Relaxed surfaces of CaCu4As3 (P4/mmm)

Miller indices refer to the conventional cell with roughly a = 4.1 Å, c = 7.8 Å. A slab's termination, or an adsorbate's site, needn't be the most stable one. Unless it was free, the lattice is the bulk crystal's, which may come from another functional.

A (102) slab (12 As, 4 Ca and 16 Cu atoms), relaxed in r2SCAN:
32
Lattice="4.1114 0 0 0 11.3969 0 0 0 25.5609" pbc="T T F"
As 2.056 10.663 7.83
As 0 2.777 8.135
Cu 2.056 1.57 8.482
Ca 0 8.576 8.616
Cu 0 5.094 8.7
Cu 0 0.213 8.798
As 2.056 6.251 8.886
Cu 2.056 3.834 9.512
Cu 2.056 10.449 10.229
Cu 0 2.5 10.56
As 2.056 7.942 10.833
As 0 11.215 11.344
Ca 0 5.574 11.559
As 2.056 3.091 11.848
Cu 0 8.763 11.837
Cu 2.056 0.671 12.384
Cu 2.056 7.291 13.177
As 2.056 4.871 13.713
Cu 0 10.596 13.724
Ca 0 2.388 14.002
As 0 8.144 14.217
As 2.056 0.02 14.728
Cu 0 5.462 15
Cu 2.056 8.91 15.332
Cu 2.056 4.128 16.049
As 2.056 1.711 16.675
Cu 0 7.749 16.763
Cu 0 2.868 16.861
Ca 0 10.783 16.944
Cu 2.056 6.392 17.079
As 0 5.185 17.426
As 2.056 8.696 17.73
